Relaxed structures: amorphous Fe69B26W5

A learned potential made each cell by melting and quenching, and DFT then relaxed it at 0 K.

A cell of the glass, with its volume free (26 B, 69 Fe and 5 W atoms), relaxed in r2SCAN:
100
Lattice="10.1243 0 0 0 10.1243 0 0 0 10.1243" pbc="T T T"
Fe 6.241 1.112 0.066
Fe 8.445 3.01 0.062
Fe 2.437 5.971 0.288
Fe 0.724 4.26 0.361
Fe 0.18 6.77 0.739
Fe 4.707 7.277 0.678
Fe 0.315 9.57 0.66
Fe 2.516 8.745 0.812
B 7.033 4.322 1.02
B 5.759 5.507 1.304
Fe 6.228 9.08 1.296
Fe 2.723 3.173 1.432
W 4.055 0.608 1.466
Fe 8.333 0.624 1.497
Fe 7.526 6.836 1.52
Fe 0.19 2.141 1.645
Fe 5.27 3.08 1.624
B 1.806 0.549 1.807
Fe 8.972 4.778 1.867
B 6.237 1.088 2.249
Fe 7.734 2.74 2.293
B 4.217 8.487 2.342
W 3.89 5.417 2.512
Fe 2.185 7.309 2.524
Fe 1.23 5.057 2.669
Fe 6.475 4.718 3.021
W 9.695 7.316 3.032
Fe 0.389 9.745 3.017
Fe 5.941 7.163 3.223
Fe 7.778 9.056 3.254
Fe 4.156 1.892 3.487
B 7.965 5.955 3.51
Fe 2.748 9.619 3.516
Fe 1.7 1.648 3.61
B 4.915 3.722 3.793
B 9.575 5.276 3.802
W 5.358 9.83 3.827
Fe 8.944 1.201 3.949
Fe 6.534 2.141 4.151
Fe 0.183 3.311 4.181
Fe 2.747 3.795 4.177
B 2.61 6.031 4.431
Fe 3.943 7.709 4.394
B 9.375 9.041 4.657
Fe 8.228 4.081 4.753
B 6.782 5.685 4.849
Fe 1.388 7.984 4.821
B 6.483 8.369 4.944
Fe 4.623 5.437 4.969
B 6.181 4.07 5.169
Fe 8.206 7.138 5.235
Fe 0.661 5.839 5.303
Fe 0.828 0.189 5.527
Fe 3.429 0.912 5.494
B 5.588 1.043 5.629
Fe 4.529 2.957 5.711
B 2.813 9.066 5.868
W 7.577 9.98 5.947
Fe 1.593 2.465 6.227
Fe 9.188 2.071 6.269
Fe 5.935 6.979 6.269
Fe 2.612 4.656 6.41
Fe 6.879 2.638 6.547
Fe 3.205 6.964 6.522
Fe 9.804 8.258 6.511
Fe 4.861 9.136 6.534
Fe 10.056 4.216 6.847
Fe 7.436 5.021 6.99
B 9.397 6.287 6.984
B 1.57 8.67 7.186
B 3.436 2.411 7.339
Fe 4.913 4.626 7.409
Fe 2.751 0.228 7.621
Fe 5.261 1.252 7.666
B 8.538 9.286 7.848
Fe 1.216 6.059 7.948
Fe 7.806 7.327 7.858
Fe 0.191 0.314 7.981
B 8.347 3.302 7.977
B 1.987 1.968 8.18
Fe 7.976 1.203 8.449
B 3.324 5.75 8.353
Fe 5.091 7.069 8.441
Fe 6.434 9.258 8.412
Fe 0.107 2.665 8.662
Fe 2.346 3.896 8.739
Fe 2.843 7.802 8.736
Fe 0.038 7.892 8.773
Fe 9.169 5.239 8.902
Fe 6.382 3.279 8.997
B 1.62 9.357 9.068
Fe 4.284 9.642 9.335
Fe 4.014 2.283 9.464
Fe 6.799 5.568 9.517
B 8.452 6.958 9.817
B 6.719 7.633 9.785
B 9.581 1.144 9.924
Fe 4.435 4.726 9.926
Fe 8.292 9.058 9.944
Fe 1.82 1.192 10.002

A cell of the glass, with its volume free (26 B, 69 Fe and 5 W atoms), relaxed in r2SCAN:
100
Lattice="10.1023 0 0 0 10.1023 0 0 0 10.1023" pbc="T T T"
Fe 5.639 4.984 0.062
Fe 2.68 8.887 0.278
B 1.622 5.809 0.37
Fe 0.543 3.884 0.639
Fe 3.132 4.175 0.569
B 1.028 7.54 0.59
W 0.744 0.753 0.785
B 2.238 2.328 0.816
Fe 4.911 10.067 0.764
B 4.494 7.882 0.999
Fe 7.566 6.112 1.237
Fe 9.22 8.335 1.248
B 8.685 0.392 1.306
B 8.86 4.523 1.45
Fe 4.351 2.398 1.818
Fe 6.821 3.714 1.84
Fe 0.118 6.053 1.942
Fe 2.765 6.73 1.86
W 6.655 8.449 1.931
Fe 6.855 1.233 2.02
Fe 5.175 6.239 2.049
Fe 2.825 0.606 2.128
B 1.852 4.895 2.066
Fe 9.16 2.466 2.212
Fe 1.193 8.596 2.49
Fe 3.987 8.67 2.738
Fe 1.586 2.945 2.752
B 4.867 0.64 2.874
Fe 3.787 4.404 3.056
Fe 8.867 9.811 3.14
B 6.944 6.508 3.209
Fe 8.373 4.98 3.428
Fe 8.848 7.37 3.49
B 7.715 3.08 3.7
B 3.886 6.404 3.71
Fe 0.75 0.883 3.766
Fe 1.465 6.084 3.84
Fe 5.802 2.437 3.921
B 2.332 9.628 3.867
Fe 6.438 9.897 3.943
Fe 5.926 4.896 4.112
Fe 3.4 1.862 4.316
Fe 5.549 7.6 4.301
Fe 9.829 3.317 4.467
Fe 2.816 7.815 4.769
Fe 4.197 9.709 4.787
Fe 2.358 4.138 4.909
Fe 0.494 8.538 4.861
W 8.231 1.274 4.957
B 1.487 2.303 5.144
B 5.256 1.173 5.331
Fe 9.684 5.833 5.376
Fe 8.216 8.683 5.382
Fe 7.231 6.428 5.557
Fe 7.564 3.878 5.668
Fe 4.295 5.921 5.742
Fe 2.113 0.137 5.807
Fe 4.723 3.399 5.964
Fe 6.121 9.468 6.262
Fe 1.792 6.356 6.352
B 5.664 7.489 6.419
Fe 0.274 1.341 6.471
Fe 0.665 3.929 6.613
Fe 6.521 1.853 6.661
B 1.721 8.412 6.662
B 2.905 4.592 6.788
Fe 4.078 0.647 6.989
Fe 2.63 2.467 6.971
Fe 9.774 7.762 7.084
Fe 3.836 8.146 7.312
Fe 8.308 5.335 7.448
W 8.294 0.153 7.516
B 0.218 5.77 7.547
Fe 8.807 2.744 7.559
B 3.399 6.038 7.708
Fe 5.59 6.054 7.861
Fe 7.459 7.824 7.87
B 4.896 2.272 7.982
Fe 6.431 3.862 7.959
Fe 1.894 9.957 8.214
Fe 5.768 0.315 8.509
Fe 4.057 4.052 8.458
B 0.032 0.896 8.582
B 7.217 1.88 8.621
B 9.883 4.253 8.579
Fe 1.798 4.911 8.603
Fe 1.676 7.384 8.57
Fe 1.214 2.522 8.878
B 3.941 9.596 8.859
B 7.235 6.081 9.22
Fe 9.777 8.973 9.231
Fe 5.581 8.022 9.421
Fe 3.49 1.488 9.467
W 9.553 6.269 9.589
Fe 8.042 4.006 9.732
Fe 3.688 6.443 9.705
Fe 8.728 1.784 9.932
Fe 5.815 2.411 10.018
B 7.727 7.714 10.009
Fe 7.401 9.807 9.962

A cell of the glass, with its volume free (26 B, 69 Fe and 5 W atoms), relaxed in r2SCAN:
100
Lattice="10.1054 0 0 0 10.1054 0 0 0 10.1054" pbc="T T T"
Fe 0.984 0.044 0.077
B 6.256 7.727 0.052
Fe 4.878 2.398 0.205
Fe 8.362 7.384 0.25
B 3.028 3.279 0.509
Fe 7.326 5.223 0.485
Fe 4.078 7.363 0.536
B 7.19 0.579 0.865
Fe 9.236 3.543 0.887
Fe 4.57 4.834 0.9
Fe 5.239 9.641 1.028
Fe 3.211 1.006 1.111
Fe 1.293 2.457 1.345
Fe 9.898 5.821 1.437
Fe 2.155 4.985 1.577
Fe 9.21 1.064 1.664
Fe 9.971 8.616 1.698
Fe 7.49 8.867 1.732
Fe 2.514 8.895 1.823
B 5.369 1.6 1.907
Fe 5.915 6.841 1.949
Fe 6.351 3.635 2.05
B 1.401 7.087 1.972
B 7.977 6.442 2.153
Fe 3.844 3.066 2.425
B 8.433 4.664 2.46
B 4.52 8.385 2.548
Fe 3.287 6.695 2.823
Fe 7.022 0.891 2.909
B 4.891 5.128 3.012
Fe 4.186 0.542 3.195
Fe 1.108 0.733 3.228
B 1.305 5.991 3.304
W 0.364 3.801 3.39
B 5.524 2.226 3.547
B 7.306 7.387 3.503
Fe 9.291 6.519 3.705
B 9.137 1.139 3.767
Fe 7.942 2.982 3.794
Fe 1.024 8.125 3.779
Fe 7.034 5.272 3.891
Fe 6.062 9.03 3.88
Fe 8.723 9.094 3.895
W 2.865 4.525 4.186
Fe 3.343 8.779 4.193
B 3.641 2.296 4.404
W 5.084 6.788 4.648
B 1.847 2.493 4.757
Fe 5.239 3.849 4.771
B 0.672 5.6 4.893
Fe 7.68 0.771 5.205
Fe 5.197 1.094 5.305
Fe 2.606 0.592 5.366
Fe 9.726 2.358 5.384
Fe 2.329 6.75 5.393
Fe 8.934 4.821 5.567
Fe 7.641 7.309 5.55
B 1.736 8.786 5.579
Fe 0.012 10.075 5.612
Fe 9.997 7.568 5.91
Fe 7.059 2.996 6.044
Fe 1.377 4.082 6.096
Fe 5.961 8.97 6.342
Fe 3.47 2.835 6.507
Fe 3.992 5.389 6.52
Fe 6.568 5.484 6.453
Fe 3.67 8.385 6.471
B 6.489 0.796 6.936
B 5.284 7.047 7.028
Fe 8.22 9.304 6.959
Fe 1.183 1.539 7.089
B 5.359 3.984 7.067
B 8.674 6.033 7.243
Fe 4.123 0.44 7.366
Fe 0.91 6.045 7.403
Fe 9.715 3.823 7.598
Fe 1.621 9.051 7.58
W 8.44 1.637 7.68
B 1.757 3.286 7.928
B 10.014 0.075 8.019
Fe 5.598 2.271 8.079
Fe 3.175 6.864 8.162
Fe 7.212 7.256 8.204
Fe 7.432 4.212 8.257
Fe 9.681 8.034 8.344
Fe 3.723 4.027 8.646
Fe 5.079 8.418 8.638
Fe 5.373 5.84 8.88
Fe 6.481 0.164 8.984
Fe 2.687 1.776 9.045
Fe 9.345 5.618 9.171
Fe 0.108 2.101 9.32
B 4.489 0.619 9.393
Fe 3.061 9.256 9.43
Fe 1.36 4.351 9.579
B 5.974 3.888 9.692
Fe 8.725 9.86 9.712
B 3.056 5.689 9.816
W 1.353 7.212 9.91
Fe 7.493 2.339 9.981

A cell of the glass, with its volume free (26 B, 69 Fe and 5 W atoms), relaxed in r2SCAN:
100
Lattice="10.0832 0 0 0 10.0832 0 0 0 10.0832" pbc="T T T"
Fe 2.947 9.686 0.037
Fe 7.734 0.565 0.079
Fe 5.559 3.425 0.254
Fe 9.439 7.11 0.424
B 1.541 3.506 0.582
Fe 9.748 4.498 0.604
Fe 1.933 5.652 0.551
Fe 5.388 9.38 0.638
Fe 10.047 9.798 0.643
B 4.333 5.5 0.861
B 6.136 1.503 0.986
Fe 7.661 8.458 1.124
Fe 4.222 1.445 1.349
Fe 7.796 2.719 1.253
Fe 1.833 1.409 1.4
Fe 7.681 5.536 1.383
Fe 1.681 8.109 1.445
B 3.761 8.226 1.368
Fe 3.358 3.787 1.548
B 8.296 10.027 2.062
W 5.658 7.487 2.316
Fe 9.605 1.406 2.376
Fe 5.619 4.999 2.408
Fe 3.164 6.448 2.546
Fe 0.863 3.402 2.565
B 8.215 7.109 2.585
B 1.335 9.922 2.639
Fe 6.331 0.253 2.651
W 0.218 6.128 2.714
Fe 9.674 8.644 2.684
Fe 3.583 9.615 2.775
Fe 5.816 2.697 3.024
Fe 8.596 3.979 3.067
Fe 3.268 2.131 3.356
B 7.764 2.086 3.423
B 1.899 4.925 3.408
B 1.293 1.528 3.631
B 8.424 0.415 3.788
Fe 3.808 4.441 3.868
Fe 1.735 8.194 3.903
Fe 7.522 8.601 3.872
B 3.738 7.865 4.013
B 4.815 0.915 4.129
Fe 7.452 5.841 4.07
Fe 0.327 9.968 4.395
B 5.778 4.451 4.501
Fe 5.276 9.055 4.598
Fe 9.441 2.165 4.696
Fe 5.032 6.463 4.65
Fe 1.868 3.259 4.886
Fe 10.077 4.721 4.86
Fe 9.463 7.318 4.921
Fe 2.824 0.408 5.035
Fe 6.833 1.011 4.999
Fe 2.205 6.186 5.101
Fe 4.805 2.673 5.328
Fe 7.416 3.435 5.369
Fe 8.72 9.693 5.846
B 6.249 5.423 5.935
Fe 7.029 7.559 6.06
Fe 3.523 8.202 6.139
Fe 0.824 1.207 6.25
Fe 4.028 4.802 6.346
Fe 8.278 5.467 6.357
Fe 4.802 0.601 6.484
B 1.676 4.613 6.524
W 1.089 8.589 6.453
B 8.29 1.632 6.596
B 5.498 8.678 6.594
B 6.484 2.081 6.831
Fe 2.59 2.803 7.011
Fe 9.766 3.311 7.008
Fe 0.276 6.048 6.971
Fe 5.148 6.662 7.481
Fe 8.872 7.818 7.615
Fe 2.642 0.404 7.739
W 7.093 10.058 7.66
Fe 4.73 2.743 7.85
Fe 6.439 4.325 7.766
B 7.166 6.386 7.849
W 2.47 6.364 7.856
Fe 9.666 0.429 8.15
B 1.116 1.964 8.209
B 2.748 8.478 8.204
Fe 4.659 9.031 8.343
Fe 7.817 2.512 8.562
Fe 1.191 4.154 8.657
Fe 8.69 5.36 8.738
Fe 3.914 4.665 9.021
B 0.527 6.152 9.087
Fe 6.747 7.961 9.094
Fe 0.899 8.31 9.06
Fe 5.285 1.055 9.205
B 8.677 8.943 9.317
B 1.333 0.718 9.45
Fe 2.874 2.358 9.501
Fe 6.07 5.798 9.736
B 7.507 4.179 9.848
Fe 4.015 7.248 9.774
Fe 9.997 2.257 9.932
